Relaxed structures: P4/mbm Nb3Si2(100) on I41/a BaWO4(112)

5 cells of Nb3Si2(100) on 2 of BaWO4(112), with [01-1] along [11-1]; the film is strained by +2.8% and −2.5% in the plane and +0.1% along its normal. The learned potential PET-MAD placed the film on the substrate, for up to three pairs of terminations. DFT then relaxed up to 6 Å on each side of the interface, with the rest of the substrate held and the rest of the film rigid, and the same atoms of each slab alone.

The interface (24 Ba, 60 Nb, 96 O, 40 Si and 24 W atoms), relaxed in r2SCAN+rVV10:
244
Lattice="7.4277 0 0 0 15.8648 0 0 0 48" pbc="T T F"
O 0.768 6.299 7.213
O 0.768 14.231 7.213
O 4.788 6.53 8.008
O 4.788 14.463 8.008
O 2.677 0.56 8.234
O 2.677 8.492 8.234
O 5.346 1.484 8.55
O 5.346 9.417 8.55
W 4.262 0.067 8.837
W 4.262 7.999 8.837
Ba 4.354 4.049 8.884
O 6.94 4.368 8.919
W 0.541 5.858 8.86
Ba 4.354 11.982 8.884
O 6.94 12.301 8.919
W 0.541 13.79 8.86
Ba 0.523 1.808 8.953
Ba 0.523 9.74 8.953
O 2.139 5.38 9.535
O 2.139 13.312 9.535
O 7.337 7.299 9.751
O 7.337 15.231 9.751
O 2.757 2.469 10.491
O 2.757 10.401 10.491
O 4.187 7.617 10.593
O 4.187 15.549 10.593
O 6.998 2.504 11.355
O 6.998 10.436 11.355
O 4.807 4.383 11.526
O 4.807 12.315 11.526
O 0.027 5.342 12.028
O 0.027 13.274 12.028
W 2.684 2.002 12.211
W 6.388 3.934 12.226
Ba 2.673 5.97 12.187
Ba 6.376 7.89 12.225
W 2.684 9.934 12.211
W 6.388 11.867 12.226
Ba 2.673 13.902 12.187
Ba 6.376 15.823 12.225
O 1.617 0.581 12.359
O 1.617 8.513 12.359
O 4.275 1.574 12.896
O 4.275 9.506 12.896
O 2.043 3.406 13.107
O 2.043 11.338 13.107
O 4.874 6.358 13.844
O 4.874 14.291 13.844
O 6.298 3.557 13.964
O 6.298 11.489 13.964
O 1.701 6.51 14.701
O 1.701 14.442 14.701
O 6.897 0.409 14.912
O 6.897 8.341 14.912
O 2.138 1.423 15.393
O 2.138 9.355 15.393
W 1.074 0 15.581
Ba 4.788 1.983 15.581
Ba 1.074 3.966 15.581
W 4.788 5.949 15.581
W 1.074 7.932 15.581
Ba 4.788 9.916 15.581
Ba 1.074 11.899 15.581
W 4.788 13.882 15.581
O 3.724 4.526 15.769
O 3.724 12.459 15.769
O 6.393 5.54 16.25
O 6.393 13.473 16.25
O 4.161 7.372 16.461
O 4.161 15.305 16.461
O 6.992 2.392 17.197
O 6.992 10.325 17.197
O 0.989 7.523 17.318
O 0.989 15.456 17.318
O 3.819 2.543 18.054
O 3.819 10.476 18.054
O 1.587 4.375 18.265
O 1.587 12.308 18.265
O 4.256 5.389 18.746
O 4.256 13.322 18.746
Ba 3.192 0 18.934
W 6.906 1.983 18.934
W 3.192 3.966 18.934
Ba 6.906 5.949 18.934
Ba 3.192 7.932 18.934
W 6.906 9.916 18.934
W 3.192 11.899 18.934
Ba 6.906 13.882 18.934
O 5.842 0.56 19.122
O 5.842 8.493 19.122
O 1.083 1.574 19.603
O 1.083 9.506 19.603
O 6.279 3.406 19.814
O 6.279 11.338 19.814
O 1.682 6.358 20.551
O 1.682 14.291 20.551
O 3.106 3.557 20.671
O 3.106 11.489 20.671
O 5.937 6.51 21.408
O 5.937 14.442 21.408
O 3.712 8.413 21.493
O 3.837 0.584 21.77
O 6.566 1.42 22.049
W 5.46 0.044 22.284
Ba 5.409 3.955 22.25
O 0.587 4.414 22.304
W 1.634 5.844 22.251
W 5.228 7.908 22.279
Ba 1.574 9.836 22.251
W 1.569 13.787 22.252
O 6.354 9.309 22.376
O 0.507 12.363 22.431
Ba 5.28 11.807 22.512
Ba 1.689 1.986 22.634
O 3.195 13.396 22.869
O 3.196 5.34 22.955
O 1.044 7.221 23.221
O 1.024 15.168 23.235
O 4.873 7.496 23.946
O 3.357 10.217 24.032
O 5.423 15.508 24.015
O 6.336 5.265 24.364
O 0.062 2.708 24.628
Ba 3.433 14.3 25.315
Ba 7.115 8.01 25.43
O 2.479 0.84 25.571
W 7.087 4.186 25.563
O 6.112 12.077 25.608
Ba 0.021 0.098 25.78
Ba 3.527 5.836 25.783
W 3.455 9.944 25.843
O 0.995 13.386 25.833
O 2.537 3.455 25.906
O 0.757 5.673 26.15
O 0.959 10.408 26.137
O 2.446 8.399 26.179
O 3.413 11.802 26.181
O 5.448 3.79 26.253
O 5.059 9.395 26.26
W 0.112 12.004 26.625
O 4.856 1.155 26.825
W 3.089 2.063 26.923
O 0.152 3.6 27.495
O 4.665 13.664 27.612
Nb 5.828 2.628 28.032
Nb 1.574 9.246 27.988
Nb 3.148 12.111 28.118
Nb 0.26 5.785 28.152
Nb 4.636 15.521 28.216
Si 5.317 6.923 28.66
Si 2.207 0.595 28.782
Si 6.722 10.272 28.796
Si 0.873 13.453 28.772
Si 3.74 3.894 28.85
Nb 1.288 3.166 29.264
Nb 4.256 9.604 29.314
Nb 5.767 12.748 29.263
Nb 2.812 6.386 29.418
Nb 7.2 0.036 29.479
Nb 7.251 7.979 30.175
Nb 5.713 4.803 30.296
Nb 1.292 11.175 30.264
Nb 4.168 1.659 30.371
Nb 2.741 14.332 30.386
Si 2.296 8.647 30.528
Si 6.698 2.296 30.568
Si 0.824 5.41 30.61
Si 3.815 11.808 30.598
Si 5.237 14.937 30.66
Nb 1.518 1.097 31.403
Nb 3.035 4.275 31.424
Nb 4.535 7.47 31.36
Nb 6.012 10.61 31.393
Nb 0.071 13.783 31.397
Si 0.794 9.437 32.247
Si 5.247 3.107 32.295
Si 6.737 6.295 32.253
Si 2.276 12.606 32.283
Si 3.747 15.801 32.309
Nb 6.256 0.57 32.633
Nb 0.33 3.722 32.609
Nb 1.821 6.925 32.596
Nb 3.3 10.076 32.59
Nb 4.78 13.243 32.639
Nb 3.309 2.147 33.634
Nb 4.794 5.32 33.634
Nb 6.28 8.493 33.634
Nb 0.338 11.666 33.634
Nb 1.823 14.839 33.634
Si 0.795 1.5 33.937
Si 2.28 4.673 33.937
Si 3.766 7.846 33.937
Si 5.251 11.019 33.937
Si 6.737 14.192 33.937
Nb 5.997 2.689 34.791
Nb 0.054 5.862 34.791
Nb 1.54 9.035 34.791
Nb 3.026 12.208 34.791
Nb 4.511 15.381 34.791
Si 2.284 0.701 35.645
Si 3.769 3.874 35.645
Si 5.255 7.047 35.645
Si 6.74 10.22 35.645
Si 0.798 13.393 35.645
Nb 7.183 0.059 35.925
Nb 1.24 3.232 35.925
Nb 2.726 6.405 35.925
Nb 4.212 9.578 35.925
Nb 5.697 12.751 35.925
Nb 4.242 1.644 36.948
Nb 5.728 4.817 36.948
Nb 7.213 7.99 36.948
Nb 1.271 11.163 36.948
Nb 2.756 14.336 36.948
Si 6.733 2.287 37.314
Si 0.791 5.459 37.314
Si 2.276 8.632 37.314
Si 3.762 11.805 37.314
Si 5.247 14.978 37.314
Nb 1.541 1.106 38.126
Nb 3.026 4.279 38.126
Nb 4.512 7.452 38.126
Nb 5.997 10.625 38.126
Nb 0.055 13.798 38.126
Si 5.272 3.103 39.069
Si 6.757 6.276 39.069
Si 0.815 9.449 39.069
Si 2.301 12.622 39.069
Si 3.786 15.795 39.069
Nb 6.304 0.554 39.247
Nb 0.362 3.728 39.247
Nb 1.848 6.901 39.247
Nb 3.334 10.073 39.247
Nb 4.819 13.246 39.247
Nb 3.127 2.25 40.126
Nb 4.612 5.423 40.126
Nb 6.098 8.596 40.126
Nb 0.156 11.769 40.126
Nb 1.641 14.942 40.126
Si 0.773 1.501 40.694
Si 2.258 4.673 40.694
Si 3.744 7.846 40.694
Si 5.229 11.019 40.694
Si 6.715 14.192 40.694

The strained slab of P4/mbm Nb3Si2(100) alone (60 Nb and 40 Si atoms), relaxed in r2SCAN+rVV10:
100
Lattice="7.4277 0 0 0 15.8648 0 0 0 25.6" pbc="T T F"
Nb 6.02 2.594 6.55
Nb 0.08 5.773 6.551
Nb 1.565 8.945 6.551
Nb 3.051 12.118 6.551
Nb 4.538 15.296 6.55
Si 2.272 0.65 7.017
Si 3.758 3.824 7.018
Si 5.243 6.997 7.018
Si 6.729 10.17 7.018
Si 0.787 13.343 7.018
Nb 1.3 3.167 7.714
Nb 2.786 6.34 7.714
Nb 4.271 9.513 7.714
Nb 5.757 12.686 7.714
Nb 7.243 15.859 7.715
Nb 4.287 1.57 8.483
Nb 5.773 4.743 8.485
Nb 7.259 7.915 8.484
Nb 1.317 11.088 8.484
Nb 2.802 14.261 8.484
Si 6.77 2.217 8.934
Si 0.828 5.389 8.934
Si 2.314 8.562 8.934
Si 3.8 11.735 8.934
Si 5.285 14.908 8.934
Nb 1.548 1.052 9.686
Nb 3.034 4.225 9.686
Nb 4.519 7.398 9.686
Nb 6.005 10.57 9.686
Nb 0.063 13.743 9.686
Si 5.227 3.063 10.56
Si 6.713 6.236 10.56
Si 0.771 9.409 10.56
Si 2.256 12.582 10.56
Si 3.742 15.755 10.56
Nb 6.246 0.531 10.919
Nb 0.304 3.704 10.919
Nb 1.789 6.877 10.919
Nb 3.275 10.05 10.919
Nb 4.761 13.223 10.919
Nb 3.294 2.108 11.927
Nb 4.779 5.281 11.927
Nb 6.265 8.454 11.927
Nb 0.323 11.627 11.927
Nb 1.808 14.8 11.927
Si 0.78 1.461 12.229
Si 2.265 4.634 12.229
Si 3.751 7.807 12.229
Si 5.237 10.98 12.229
Si 6.722 14.153 12.229
Nb 5.982 2.65 13.083
Nb 0.04 5.823 13.083
Nb 1.525 8.996 13.083
Nb 3.011 12.169 13.083
Nb 4.496 15.342 13.083
Si 2.269 0.662 13.937
Si 3.754 3.835 13.937
Si 5.24 7.008 13.937
Si 6.725 10.181 13.937
Si 0.783 13.354 13.937
Nb 7.168 0.02 14.218
Nb 1.226 3.193 14.218
Nb 2.711 6.366 14.218
Nb 4.197 9.539 14.218
Nb 5.682 12.712 14.218
Nb 4.227 1.605 15.24
Nb 5.713 4.778 15.24
Nb 7.198 7.951 15.24
Nb 1.256 11.124 15.24
Nb 2.742 14.297 15.24
Si 6.718 2.247 15.606
Si 0.776 5.42 15.606
Si 2.261 8.593 15.606
Si 3.747 11.766 15.606
Si 5.232 14.939 15.606
Nb 1.526 1.067 16.418
Nb 3.011 4.24 16.418
Nb 4.497 7.413 16.418
Nb 5.982 10.586 16.418
Nb 0.04 13.759 16.418
Si 5.257 3.064 17.361
Si 6.743 6.237 17.361
Si 0.8 9.41 17.361
Si 2.286 12.583 17.361
Si 3.771 15.756 17.361
Nb 6.29 0.515 17.54
Nb 0.348 3.688 17.54
Nb 1.833 6.861 17.54
Nb 3.319 10.034 17.54
Nb 4.804 13.207 17.54
Nb 3.112 2.211 18.419
Nb 4.597 5.384 18.419
Nb 6.083 8.557 18.419
Nb 0.141 11.73 18.419
Nb 1.626 14.903 18.419
Si 0.758 1.461 18.987
Si 2.243 4.634 18.987
Si 3.729 7.807 18.987
Si 5.214 10.98 18.987
Si 6.7 14.153 18.987

The interface (24 Ba, 60 Nb, 96 O, 40 Si and 24 W atoms), relaxed in r2SCAN+rVV10:
244
Lattice="7.4277 0 0 0 15.8648 0 0 0 48" pbc="T T F"
O 0.768 6.299 7.354
O 0.768 14.231 7.354
O 4.788 6.53 8.149
O 4.788 14.463 8.149
O 2.677 0.56 8.374
O 2.677 8.492 8.374
O 5.346 1.484 8.691
O 5.346 9.417 8.691
W 4.262 0.067 8.978
Ba 4.354 4.049 9.024
W 0.541 5.858 9.001
W 4.262 7.999 8.978
Ba 4.354 11.982 9.024
W 0.541 13.79 9.001
Ba 0.523 1.808 9.093
O 6.94 4.368 9.06
Ba 0.523 9.74 9.093
O 6.94 12.301 9.06
O 2.139 5.38 9.676
O 2.139 13.312 9.676
O 7.337 7.299 9.892
O 7.337 15.231 9.892
O 2.757 2.469 10.632
O 2.757 10.401 10.632
O 4.187 7.617 10.734
O 4.187 15.549 10.734
O 6.998 2.504 11.496
O 6.998 10.436 11.496
O 4.807 4.383 11.667
O 4.807 12.315 11.667
O 0.027 5.342 12.169
O 0.027 13.274 12.169
Ba 2.673 5.97 12.328
Ba 2.673 13.902 12.328
W 2.684 2.002 12.351
W 6.388 3.934 12.367
Ba 6.376 7.89 12.366
W 2.684 9.934 12.351
W 6.388 11.867 12.367
Ba 6.376 15.823 12.366
O 1.617 0.581 12.499
O 1.617 8.513 12.499
O 4.275 1.574 13.037
O 4.275 9.506 13.037
O 2.043 3.406 13.248
O 2.043 11.338 13.248
O 4.874 6.358 13.984
O 4.874 14.291 13.984
O 6.298 3.557 14.105
O 6.298 11.489 14.105
O 1.701 6.51 14.841
O 1.701 14.442 14.841
O 6.897 0.409 15.052
O 6.897 8.341 15.052
O 2.138 1.423 15.533
O 2.138 9.355 15.533
W 1.074 0 15.721
Ba 4.788 1.983 15.721
Ba 1.074 3.966 15.721
W 4.788 5.949 15.721
W 1.074 7.932 15.721
Ba 4.788 9.916 15.721
Ba 1.074 11.899 15.721
W 4.788 13.882 15.721
O 3.724 4.526 15.909
O 3.724 12.459 15.909
O 6.393 5.54 16.39
O 6.393 13.473 16.39
O 4.161 7.372 16.601
O 4.161 15.305 16.601
O 6.992 2.392 17.338
O 6.992 10.325 17.338
O 0.989 7.523 17.458
O 0.989 15.456 17.458
O 3.819 2.543 18.195
O 3.819 10.476 18.195
O 1.587 4.375 18.406
O 1.587 12.308 18.406
O 4.256 5.389 18.887
O 4.256 13.322 18.887
Ba 3.192 0 19.075
W 6.906 1.983 19.075
W 3.192 3.966 19.075
Ba 6.906 5.949 19.075
Ba 3.192 7.932 19.075
W 6.906 9.916 19.075
W 3.192 11.899 19.075
Ba 6.906 13.882 19.075
O 5.842 0.56 19.263
O 5.842 8.493 19.263
O 1.083 1.574 19.744
O 1.083 9.506 19.744
O 6.279 3.406 19.955
O 6.279 11.338 19.955
O 1.682 6.358 20.691
O 1.682 14.291 20.691
O 3.106 3.557 20.812
O 3.106 11.489 20.812
O 5.937 6.51 21.548
O 5.937 14.442 21.548
O 3.658 8.358 21.732
O 3.754 0.397 21.817
O 6.463 1.4 22.201
W 1.635 5.879 22.402
W 5.226 7.881 22.438
O 6.313 9.302 22.436
Ba 5.26 11.845 22.403
W 1.567 13.838 22.405
W 5.376 0.011 22.454
Ba 1.675 1.987 22.549
Ba 5.397 3.963 22.5
Ba 1.536 9.896 22.495
O 0.557 4.483 22.555
O 0.49 12.425 22.572
O 3.167 13.385 23.049
O 3.198 5.395 23.096
O 1.001 15.25 23.331
O 1.066 7.254 23.394
O 4.111 2.269 24.031
O 5.023 7.37 24.116
O 5.364 15.47 24.198
O 3.288 10.11 24.422
O 5.773 12.441 24.943
O 0.43 2.778 24.976
O 0.402 10.46 25.067
O 5.702 4.666 25.26
Ba 7.203 7.798 25.621
O 0.983 13.254 25.632
Ba 3.629 13.912 25.604
O 2.781 0.589 25.724
Ba 0.177 0.095 25.832
W 3.928 1.97 25.781
W 7.228 11.946 25.816
Ba 3.386 5.918 25.882
W 7.029 3.84 26.153
W 3.517 9.787 26.18
O 3.092 3.383 26.336
O 5.735 2.015 26.395
O 0.672 5.381 26.424
O 5.12 9.143 26.386
O 2.299 8.383 26.503
O 3.574 11.583 26.658
O 6.882 11.601 27.589
O 0.573 3.146 27.763
Nb 6.222 2.144 28.611
Nb 0.48 5.331 28.604
Nb 1.93 8.495 28.625
Si 5.203 4.75 28.703
Nb 3.316 11.64 28.674
Si 3.609 1.444 28.802
Si 6.694 7.85 28.824
Si 0.775 10.941 28.797
Si 2.193 14.261 28.78
Nb 4.841 14.87 28.828
Nb 5.934 12.312 29.533
Nb 1.441 2.718 29.601
Nb 3.01 5.924 29.621
Nb 4.487 9.103 29.595
Nb 7.393 15.446 29.642
Si 5.181 0.783 30.543
Si 6.681 3.926 30.49
Si 0.788 7.086 30.507
Si 2.284 10.207 30.545
Si 3.704 13.406 30.528
Nb 4.178 3.261 30.814
Nb 1.21 12.745 30.83
Nb 2.677 0.087 30.906
Nb 5.717 6.424 30.88
Nb 7.19 9.595 30.865
Nb 7.137 1.7 31.877
Nb 1.202 4.858 31.872
Nb 2.704 8.019 31.902
Nb 4.181 11.203 31.891
Nb 5.622 14.406 31.891
Si 2.215 2.344 32.145
Si 3.707 5.499 32.147
Si 5.196 8.681 32.142
Si 6.655 11.865 32.119
Si 0.709 15.009 32.149
Nb 4.435 1.157 33.028
Nb 5.932 4.32 33.011
Nb 7.423 7.487 33.017
Nb 1.466 10.666 33.022
Nb 2.946 13.829 33.025
Si 0.728 3.139 33.874
Si 2.213 6.312 33.874
Si 3.699 9.485 33.874
Si 5.184 12.658 33.874
Si 6.67 15.831 33.874
Nb 1.758 0.613 34.176
Nb 3.243 3.786 34.176
Nb 4.729 6.959 34.176
Nb 6.215 10.132 34.176
Nb 0.272 13.305 34.176
Nb 6.214 2.199 35.226
Nb 0.272 5.372 35.226
Nb 1.757 8.544 35.226
Nb 3.243 11.717 35.226
Nb 4.728 14.89 35.226
Si 3.7 1.552 35.529
Si 5.185 4.725 35.529
Si 6.671 7.898 35.529
Si 0.729 11.07 35.529
Si 2.214 14.243 35.529
Nb 1.469 2.733 36.366
Nb 2.955 5.906 36.366
Nb 4.441 9.079 36.366
Nb 5.926 12.252 36.366
Nb 7.412 15.424 36.366
Si 5.17 0.736 37.236
Si 6.656 3.909 37.236
Si 0.713 7.082 37.236
Si 2.199 10.255 37.236
Si 3.684 13.428 37.236
Nb 2.672 0.104 37.499
Nb 4.158 3.277 37.499
Nb 5.644 6.45 37.499
Nb 7.129 9.623 37.499
Nb 1.187 12.796 37.499
Nb 7.163 1.655 38.514
Nb 1.221 4.828 38.514
Nb 2.707 8.001 38.514
Nb 4.192 11.174 38.514
Nb 5.678 14.347 38.514
Si 2.238 2.318 38.848
Si 3.724 5.491 38.848
Si 5.209 8.664 38.848
Si 6.695 11.837 38.848
Si 0.752 15.01 38.848
Nb 4.473 1.15 39.744
Nb 5.959 4.323 39.744
Nb 0.017 7.496 39.744
Nb 1.502 10.669 39.744
Nb 2.988 13.842 39.744
Nb 1.862 0.565 40.646
Si 0.753 3.052 40.605
Nb 3.347 3.738 40.646
Si 2.238 6.225 40.605
Nb 4.833 6.91 40.646
Si 3.724 9.398 40.605
Nb 6.318 10.083 40.646
Si 5.21 12.571 40.605
Nb 0.376 13.256 40.646
Si 6.695 15.744 40.605

The strained slab of P4/mbm Nb3Si2(100) alone (60 Nb and 40 Si atoms), relaxed in r2SCAN+rVV10:
100
Lattice="7.4277 0 0 0 15.8648 0 0 0 25.6" pbc="T T F"
Si 3.707 1.472 6.849
Nb 6.341 2.104 6.839
Si 5.193 4.645 6.849
Nb 0.399 5.277 6.838
Si 6.679 7.818 6.849
Nb 1.884 8.45 6.839
Si 0.736 10.991 6.849
Nb 3.37 11.623 6.839
Si 2.222 14.164 6.849
Nb 4.855 14.796 6.839
Nb 1.49 2.717 7.726
Nb 2.976 5.89 7.726
Nb 4.461 9.063 7.726
Nb 5.947 12.236 7.727
Nb 0.004 15.409 7.726
Si 5.194 0.712 8.605
Si 6.679 3.885 8.604
Si 0.737 7.058 8.605
Si 2.223 10.231 8.605
Si 3.708 13.404 8.605
Nb 2.698 0.051 8.972
Nb 4.183 3.224 8.972
Nb 5.669 6.397 8.972
Nb 7.155 9.57 8.972
Nb 1.212 12.743 8.972
Nb 7.113 1.674 9.986
Nb 1.171 4.846 9.986
Nb 2.657 8.019 9.986
Nb 4.142 11.192 9.986
Nb 5.628 14.365 9.986
Si 2.192 2.31 10.244
Si 3.678 5.483 10.244
Si 5.163 8.656 10.244
Si 6.649 11.829 10.244
Si 0.707 15.002 10.244
Nb 4.429 1.127 11.115
Nb 5.914 4.3 11.115
Nb 7.4 7.473 11.115
Nb 1.458 10.646 11.115
Nb 2.943 13.819 11.115
Si 0.711 3.118 11.974
Si 2.197 6.291 11.974
Si 3.682 9.464 11.974
Si 5.168 12.637 11.974
Si 6.653 15.81 11.974
Nb 1.741 0.593 12.277
Nb 3.227 3.766 12.277
Nb 4.712 6.939 12.277
Nb 6.198 10.111 12.277
Nb 0.256 13.284 12.277
Nb 6.197 2.178 13.326
Nb 0.255 5.351 13.326
Nb 1.74 8.524 13.326
Nb 3.226 11.697 13.326
Nb 4.712 14.87 13.326
Si 3.683 1.531 13.629
Si 5.168 4.704 13.629
Si 6.654 7.877 13.629
Si 0.712 11.05 13.629
Si 2.197 14.223 13.629
Nb 1.453 2.712 14.467
Nb 2.938 5.885 14.467
Nb 4.424 9.058 14.467
Nb 5.909 12.231 14.467
Nb 7.395 15.404 14.467
Si 5.153 0.716 15.336
Si 6.639 3.889 15.336
Si 0.697 7.062 15.336
Si 2.182 10.235 15.336
Si 3.668 13.408 15.336
Nb 2.656 0.084 15.599
Nb 4.141 3.257 15.599
Nb 5.627 6.43 15.599
Nb 7.112 9.603 15.599
Nb 1.17 12.776 15.599
Nb 7.146 1.635 16.615
Nb 1.204 4.808 16.615
Nb 2.69 7.981 16.615
Nb 4.175 11.154 16.615
Nb 5.661 14.327 16.615
Si 2.221 2.298 16.949
Si 3.707 5.471 16.949
Si 5.192 8.644 16.949
Si 6.678 11.817 16.949
Si 0.736 14.989 16.949
Nb 4.457 1.13 17.844
Nb 5.942 4.303 17.844
Nb 0 7.476 17.844
Nb 1.486 10.649 17.844
Nb 2.971 13.822 17.844
Nb 1.845 0.544 18.746
Si 0.736 3.032 18.706
Nb 3.331 3.717 18.746
Si 2.222 6.205 18.706
Nb 4.816 6.89 18.746
Si 3.707 9.378 18.706
Nb 6.302 10.063 18.746
Si 5.193 12.551 18.706
Nb 0.36 13.236 18.746
Si 6.678 15.724 18.706

The interface (24 Ba, 60 Nb, 96 O, 40 Si and 24 W atoms), relaxed in r2SCAN+rVV10:
244
Lattice="7.4277 0 0 0 15.8648 0 0 0 48" pbc="T T F"
O 0.768 6.299 7.157
O 0.768 14.231 7.157
O 4.788 6.53 7.952
O 4.788 14.463 7.952
O 2.677 0.56 8.178
O 2.677 8.492 8.178
O 5.346 1.484 8.494
O 5.346 9.417 8.494
W 4.262 0.067 8.781
Ba 4.354 4.049 8.828
W 0.541 5.858 8.804
W 4.262 7.999 8.781
Ba 4.354 11.982 8.828
W 0.541 13.79 8.804
Ba 0.523 1.808 8.896
O 6.94 4.368 8.863
Ba 0.523 9.74 8.896
O 6.94 12.301 8.863
O 2.139 5.38 9.479
O 2.139 13.312 9.479
O 7.337 7.299 9.695
O 7.337 15.231 9.695
O 2.757 2.469 10.435
O 2.757 10.401 10.435
O 4.187 7.617 10.537
O 4.187 15.549 10.537
O 6.998 2.504 11.299
O 6.998 10.436 11.299
O 4.807 4.383 11.47
O 4.807 12.315 11.47
O 0.027 5.342 11.972
O 0.027 13.274 11.972
Ba 2.673 5.97 12.131
Ba 2.673 13.902 12.131
W 2.684 2.002 12.154
W 6.388 3.934 12.17
Ba 6.376 7.89 12.169
W 2.684 9.934 12.154
W 6.388 11.867 12.17
Ba 6.376 15.823 12.169
O 1.617 0.581 12.303
O 1.617 8.513 12.303
O 4.275 1.574 12.84
O 4.275 9.506 12.84
O 2.043 3.406 13.051
O 2.043 11.338 13.051
O 4.874 6.358 13.788
O 4.874 14.291 13.788
O 6.298 3.557 13.908
O 6.298 11.489 13.908
O 1.701 6.51 14.645
O 1.701 14.442 14.645
O 6.897 0.409 14.855
O 6.897 8.341 14.855
O 2.138 1.423 15.337
O 2.138 9.355 15.337
W 1.074 0 15.525
Ba 4.788 1.983 15.525
Ba 1.074 3.966 15.525
W 4.788 5.949 15.525
W 1.074 7.932 15.525
Ba 4.788 9.916 15.525
Ba 1.074 11.899 15.525
W 4.788 13.882 15.525
O 3.724 4.526 15.713
O 3.724 12.459 15.713
O 6.393 5.54 16.194
O 6.393 13.473 16.194
O 4.161 7.372 16.404
O 4.161 15.305 16.404
O 6.992 2.392 17.141
O 6.992 10.325 17.141
O 0.989 7.523 17.262
O 0.989 15.456 17.262
O 3.819 2.543 17.998
O 3.819 10.476 17.998
O 1.587 4.375 18.209
O 1.587 12.308 18.209
O 4.256 5.389 18.69
O 4.256 13.322 18.69
Ba 3.192 0 18.878
W 6.906 1.983 18.878
W 3.192 3.966 18.878
Ba 6.906 5.949 18.878
Ba 3.192 7.932 18.878
W 6.906 9.916 18.878
W 3.192 11.899 18.878
Ba 6.906 13.882 18.878
O 5.842 0.56 19.066
O 5.842 8.493 19.066
O 1.083 1.574 19.547
O 1.083 9.506 19.547
O 6.279 3.406 19.758
O 6.279 11.338 19.758
O 1.682 6.358 20.494
O 1.682 14.291 20.494
O 3.106 3.557 20.615
O 3.106 11.489 20.615
O 5.937 6.51 21.352
O 5.937 14.442 21.352
O 3.7 0.452 21.543
O 3.755 8.306 21.656
O 6.442 9.319 21.999
O 6.34 1.432 22.06
Ba 1.573 2.003 22.179
Ba 5.234 3.968 22.161
W 1.56 5.984 22.24
Ba 5.372 11.905 22.232
W 1.631 13.903 22.235
W 5.29 15.862 22.211
W 5.377 7.923 22.302
Ba 1.667 9.902 22.271
O 0.59 12.454 22.405
O 0.498 4.562 22.475
O 3.267 13.541 22.847
O 3.154 5.572 22.921
O 0.963 15.371 23.003
O 0.944 7.399 23.125
O 4.261 10.157 23.871
O 5.183 15.466 23.94
O 3.561 2.604 23.964
O 5.384 7.486 24.044
O 0.58 2.565 24.593
O 5.757 4.533 24.679
O 0.558 10.496 24.659
O 6.032 12.623 24.899
O 1.293 13.476 24.975
W 7.324 4.025 25.338
Ba 7.412 0.072 25.418
O 0.996 5.426 25.358
W 0.23 12.099 25.4
O 2.798 8.439 25.486
W 3.617 1.974 25.634
Ba 3.619 5.85 25.558
W 3.888 9.868 25.59
Ba 0.129 8.1 25.742
Ba 3.777 13.91 25.689
O 2.611 0.499 25.784
O 5.279 1.563 25.999
O 2.999 11.332 25.994
O 5.473 9.689 26.519
O 3.063 3.275 26.766
O 6.974 3.568 27.03
O 0.242 12.044 27.172
Si 0.104 2.704 28.461
Si 1.562 5.912 28.51
Si 2.947 9.003 28.505
Si 6.032 15.341 28.497
Si 4.525 12.243 28.586
Nb 5.312 9.764 28.806
Nb 2.501 3.483 28.906
Nb 6.948 12.912 28.942
Nb 0.964 0.319 29.09
Nb 3.907 6.61 29.175
Si 3.136 1.17 30.027
Nb 5.646 1.755 30.004
Nb 7.103 4.966 29.989
Si 6.064 7.505 30.032
Nb 1.102 8.127 29.997
Nb 2.577 11.284 29.954
Nb 4.108 14.481 29.979
Si 4.609 4.273 30.054
Si 0.03 10.596 30.072
Si 1.603 13.829 30.067
Nb 3.778 8.657 31.046
Nb 0.85 2.315 31.062
Nb 2.322 5.487 31.07
Nb 5.259 11.798 31.066
Nb 6.778 15.01 31.058
Si 4.532 0.338 31.881
Si 6.03 3.506 31.885
Si 0.06 6.678 31.884
Si 1.537 9.861 31.882
Si 3.036 13.017 31.873
Nb 3.535 2.858 32.217
Nb 5.018 6.015 32.245
Nb 6.467 9.204 32.208
Nb 0.537 12.38 32.203
Nb 2.053 15.543 32.23
Nb 6.476 1.27 33.273
Nb 0.54 4.445 33.272
Nb 2.004 7.624 33.27
Nb 3.493 10.787 33.265
Nb 4.99 13.958 33.259
Si 1.578 1.901 33.553
Si 3.061 5.073 33.564
Si 4.532 8.241 33.552
Si 6.022 11.42 33.553
Si 0.089 14.594 33.553
Nb 3.788 0.727 34.411
Nb 5.274 3.9 34.411
Nb 6.759 7.073 34.411
Nb 0.817 10.246 34.411
Nb 2.302 13.419 34.411
Si 0.073 2.715 35.264
Si 1.559 5.888 35.264
Si 3.044 9.061 35.264
Si 4.53 12.234 35.264
Si 6.015 15.407 35.264
Nb 1.102 0.19 35.565
Nb 2.588 3.363 35.565
Nb 4.073 6.535 35.565
Nb 5.559 9.708 35.565
Nb 7.044 12.881 35.565
Nb 5.534 1.783 36.565
Nb 7.019 4.956 36.565
Nb 1.077 8.129 36.565
Nb 2.563 11.302 36.565
Nb 4.048 14.475 36.565
Si 3.031 1.145 36.918
Si 4.517 4.318 36.918
Si 6.003 7.491 36.918
Si 0.06 10.664 36.918
Si 1.546 13.837 36.918
Nb 0.837 2.304 37.784
Nb 2.322 5.476 37.784
Nb 3.808 8.649 37.784
Nb 5.293 11.822 37.784
Nb 6.779 14.995 37.784
Si 4.563 0.297 38.526
Si 6.049 3.47 38.526
Si 0.107 6.643 38.526
Si 1.592 9.816 38.526
Si 3.078 12.989 38.526
Nb 3.536 2.841 38.998
Nb 5.021 6.014 38.998
Nb 6.507 9.187 38.998
Nb 0.565 12.36 38.998
Nb 2.05 15.533 38.998
Nb 6.508 1.254 39.791
Nb 0.566 4.427 39.791
Nb 2.051 7.6 39.791
Nb 3.537 10.773 39.791
Nb 5.023 13.945 39.791
Si 1.528 1.938 40.447
Si 3.013 5.111 40.447
Si 4.499 8.284 40.447
Si 5.984 11.457 40.447
Si 0.042 14.63 40.447
Nb 3.812 0.692 40.878
Nb 5.298 3.865 40.878
Nb 6.783 7.038 40.878
Nb 0.841 10.211 40.878
Nb 2.327 13.384 40.878
